Relaxed structures: P21/c NdSe2(100) on C2/m Ga2O3(100)

2 cells of NdSe2(100) on 4 of Ga2O3(100), with [010] along [021]; the film is strained by +2.5% and −2.1% in the plane and +0.1% along its normal. The learned potential PET-MAD placed the film on the substrate, for up to three pairs of terminations. DFT then relaxed up to 6 Å on each side of the interface, with the rest of the substrate held and the rest of the film rigid, and the same atoms of each slab alone.

The interface (64 Ga, 24 Nd, 96 O and 48 Se atoms), relaxed in r2SCAN+rVV10:
232
Lattice="6.0793 5.807 0 -6.0793 5.807 0 0 0 61.44" pbc="T T F"
O -4.56 4.522 6.727
O -1.52 4.522 6.727
O 1.52 4.522 6.727
O 4.559 4.522 6.727
O -4.562 7.026 6.709
O -1.522 7.026 6.709
O 1.518 7.026 6.709
O 4.557 7.026 6.709
Ga -3.042 5.777 6.986
Ga -0.002 5.777 6.986
Ga 3.038 5.777 6.986
Ga -0.002 11.584 6.986
Ga -1.52 2.866 7.587
Ga 1.519 2.866 7.587
Ga -1.52 8.673 7.587
Ga 1.519 8.673 7.587
O 0 2.854 8.648
O -3.04 8.661 8.648
O 0 8.661 8.648
O 3.039 8.661 8.648
O -3.04 5.8 8.877
O 0 5.8 8.877
O 3.04 5.8 8.877
O 0 11.607 8.877
Ga -4.559 5.769 9.891
Ga -1.52 5.769 9.891
Ga 1.52 5.769 9.891
Ga 4.559 5.769 9.891
Ga -3.042 2.958 10.597
Ga -0.002 2.958 10.597
Ga 3.038 2.958 10.597
Ga -0.002 8.765 10.597
O -1.522 4.153 10.732
O 1.518 4.153 10.732
O -1.522 9.96 10.732
O 1.518 9.96 10.732
O -1.521 1.573 10.802
O 1.519 1.573 10.802
O -1.521 7.38 10.802
O 1.519 7.38 10.802
O 0 2.749 12.621
O -3.04 8.556 12.621
O 0 8.556 12.621
O 3.04 8.556 12.621
O 0 0.141 12.709
O -3.04 5.948 12.709
O 0 5.948 12.709
O 3.04 5.948 12.709
Ga -4.559 7.16 12.789
Ga -1.52 7.16 12.789
Ga 1.52 7.16 12.789
Ga 4.559 7.16 12.789
Ga -3.04 4.341 13.596
Ga 0 4.341 13.596
Ga 3.04 4.341 13.596
Ga 0 10.148 13.596
O -1.52 4.299 14.635
O 1.52 4.299 14.635
O -1.52 10.106 14.635
O 1.52 10.106 14.635
O -1.52 1.485 14.719
O 1.52 1.485 14.719
O -1.52 7.292 14.719
O 1.52 7.292 14.719
Ga 0 1.442 15.758
Ga -3.04 7.249 15.758
Ga 0 7.249 15.758
Ga 3.04 7.249 15.758
Ga -4.559 4.431 16.565
Ga -1.52 4.431 16.565
Ga 1.52 4.431 16.565
Ga 4.559 4.431 16.565
O -3.04 5.643 16.645
O 0 5.643 16.645
O 3.04 5.643 16.645
O 0 11.45 16.645
O -3.04 3.035 16.733
O 0 3.035 16.733
O 3.04 3.035 16.733
O 0 8.842 16.733
O -1.52 1.599 18.65
O 1.52 1.599 18.65
O -1.52 4.206 18.562
O 1.52 4.206 18.562
O -1.52 7.405 18.65
O 1.52 7.405 18.65
O -1.52 10.013 18.562
O 1.52 10.013 18.562
Ga 0 2.811 18.73
Ga -3.04 8.618 18.73
Ga 0 8.618 18.73
Ga 3.04 8.618 18.73
Ga -4.559 5.799 19.538
Ga -1.52 5.799 19.538
Ga 1.52 5.799 19.538
Ga 4.559 5.799 19.538
O -3.04 5.756 20.576
O 0 5.756 20.576
O 3.04 5.756 20.576
O 0 11.563 20.576
O -3.04 2.943 20.66
O 0 2.943 20.66
O 3.04 2.943 20.66
O 0 8.749 20.66
Ga -1.52 2.9 21.699
Ga 1.52 2.9 21.699
Ga -1.52 8.707 21.699
Ga 1.52 8.707 21.699
Ga 0 0.081 22.507
Ga -3.04 5.888 22.507
Ga 0 5.888 22.507
Ga 3.04 5.888 22.507
O -4.559 7.1 22.587
O -1.52 7.1 22.587
O 1.52 7.1 22.587
O 4.559 7.1 22.587
O -4.559 4.492 22.675
O -1.52 4.492 22.675
O 1.52 4.492 22.675
O 4.559 4.492 22.675
O -3.032 5.663 24.495
O -0.006 5.664 24.495
O 3.046 5.664 24.495
O -0.006 11.47 24.494
O -3.033 3.078 24.568
O -0.005 3.079 24.565
O 3.046 3.08 24.565
O -0.006 8.885 24.565
Ga -1.519 4.28 24.685
Ga 1.52 4.273 24.679
Ga -1.519 10.088 24.685
Ga 1.52 10.078 24.678
Ga -0.023 1.466 25.415
Ga -3.016 7.273 25.415
Ga -0.021 7.273 25.419
Ga 3.063 7.273 25.42
O -4.559 7.238 26.39
O 1.52 7.241 26.397
O -1.52 7.242 26.472
O 4.561 7.243 26.472
O -4.562 4.38 26.613
O -1.516 4.381 26.635
O 1.521 4.383 26.614
O 4.56 4.377 26.635
Ga -3.048 4.367 27.671
Ga 0.011 4.37 27.68
Ga 3.032 4.368 27.678
Ga 0.008 10.172 27.679
Ga 1.52 1.452 28.252
Ga 1.523 7.264 28.262
Ga -1.518 1.462 28.414
Ga -1.522 7.262 28.413
O 0.026 2.72 28.543
O -3.061 8.526 28.546
O 3.021 8.531 28.544
O 0.017 0.195 28.57
O -3.061 6 28.566
O 0.02 6.006 28.572
O 3.027 6.005 28.566
O 0.016 8.526 28.551
Se -1.51 1.538 31.29
Se 1.547 4.441 31.337
Se -1.597 7.276 31.305
Se 1.44 10.163 31.348
Nd 4.604 4.513 32.129
Nd 1.548 1.645 32.18
Nd -1.76 4.337 32.196
Nd 1.316 7.219 32.24
Se -2.783 8.948 34.442
Se 0.089 3.16 34.495
Se -0.257 5.616 34.473
Se -3.381 5.726 34.515
Se -5.84 6.03 34.453
Se 3.152 6.064 34.495
Se 2.795 8.523 34.483
Se -0.337 8.616 34.517
Nd -1.482 1.568 36.791
Nd 1.558 4.471 36.791
Nd -1.672 7.222 36.823
Nd 1.368 10.126 36.823
Se 1.469 1.524 37.597
Se -1.614 4.387 37.615
Se 4.509 4.427 37.597
Se 1.425 7.29 37.615
Se -1.566 1.527 39.831
Se 1.473 4.43 39.831
Se -1.617 7.293 39.847
Se 1.423 10.197 39.847
Nd 1.522 1.595 40.622
Nd 4.562 4.498 40.622
Nd -1.707 4.345 40.655
Nd 1.332 7.249 40.655
Se 0.201 0.201 42.942
Se 3.24 3.104 42.942
Se 0.094 3.179 42.979
Se -3.402 5.727 42.993
Se -0.257 5.654 42.956
Se 3.134 6.082 42.979
Se -0.363 8.63 42.993
Se 2.783 8.557 42.956
Nd -1.495 1.58 45.282
Nd 1.545 4.484 45.282
Nd -1.685 7.234 45.314
Nd 1.355 10.138 45.314
Se 1.456 1.536 46.088
Se -1.627 4.399 46.106
Se 4.496 4.439 46.088
Se 1.412 7.303 46.106
Se -1.579 1.539 48.322
Se 1.46 4.443 48.322
Se -1.63 7.306 48.338
Se 1.41 10.209 48.338
Nd 1.509 1.607 49.112
Nd -1.721 4.358 49.145
Nd 4.549 4.51 49.112
Nd 1.319 7.261 49.145
Se 0.191 0.201 51.485
Se 3.231 3.105 51.485
Se 0.078 3.188 51.51
Se -3.416 5.728 51.532
Se -0.264 5.67 51.498
Se 3.118 6.092 51.51
Se -0.377 8.631 51.532
Se 2.775 8.573 51.498
Nd -1.496 1.587 53.825
Nd 1.544 4.491 53.825
Nd -1.699 7.227 53.886
Nd 1.34 10.13 53.886
Se 1.454 1.552 54.725
Se -1.666 4.39 54.746
Se 4.494 4.455 54.725
Se 1.374 7.294 54.746

The strained slab of P21/c NdSe2(100) alone (24 Nd and 48 Se atoms), relaxed in r2SCAN+rVV10:
72
Lattice="6.0793 5.807 0 -6.0793 5.807 0 0 0 38.4" pbc="T T F"
Se -1.465 1.538 7.496
Se 1.574 4.441 7.496
Se -1.594 7.251 7.517
Se 1.445 10.154 7.517
Nd 1.574 1.627 8.391
Nd -1.733 4.312 8.449
Nd 4.614 4.53 8.391
Nd 1.307 7.215 8.449
Se 0.119 3.159 10.727
Se -0.236 5.612 10.709
Se -3.37 5.709 10.747
Se -5.821 6.026 10.682
Se 3.158 6.062 10.727
Se 2.804 8.516 10.709
Se -0.331 8.612 10.747
Se -2.781 8.929 10.682
Nd -1.465 1.562 13.025
Nd 1.574 4.466 13.025
Nd -1.656 7.216 13.057
Nd 1.384 10.12 13.057
Se 1.485 1.518 13.832
Se -1.598 4.381 13.85
Se 4.525 4.421 13.832
Se 1.442 7.285 13.85
Se -1.55 1.521 16.065
Se 1.49 4.425 16.065
Se -1.601 7.288 16.082
Se 1.439 10.191 16.082
Nd 1.538 1.589 16.856
Nd -1.691 4.34 16.889
Nd 4.578 4.492 16.856
Nd 1.348 7.243 16.889
Se 0.111 3.173 19.214
Se -0.241 5.648 19.191
Se -3.386 5.721 19.227
Se -5.862 6.002 19.177
Se 3.15 6.077 19.214
Se -0.346 8.624 19.227
Se 2.799 8.552 19.191
Se -2.823 8.906 19.177
Nd -1.478 1.575 21.516
Nd 1.561 4.478 21.516
Nd -1.669 7.229 21.548
Nd 1.371 10.132 21.548
Se 1.472 1.53 22.323
Se -1.611 4.394 22.341
Se 4.512 4.434 22.323
Se 1.429 7.297 22.341
Se -1.563 1.534 24.556
Se 1.477 4.437 24.556
Se -1.614 7.3 24.573
Se 1.426 10.204 24.573
Nd 1.526 1.601 25.347
Nd 4.565 4.505 25.347
Nd -1.704 4.352 25.38
Nd 1.335 7.256 25.38
Se 0.094 3.183 27.744
Se -0.248 5.664 27.733
Se -5.872 6.003 27.719
Se 3.134 6.086 27.744
Se 2.792 8.567 27.733
Se -2.832 8.906 27.719
Se -3.4 5.722 27.767
Se -0.36 8.625 27.767
Nd -1.48 1.582 30.059
Nd 1.56 4.485 30.059
Nd -1.683 7.221 30.121
Nd 1.357 10.125 30.121
Se 1.47 1.546 30.96
Se -1.65 4.385 30.981
Se 4.51 4.449 30.96
Se 1.39 7.288 30.981
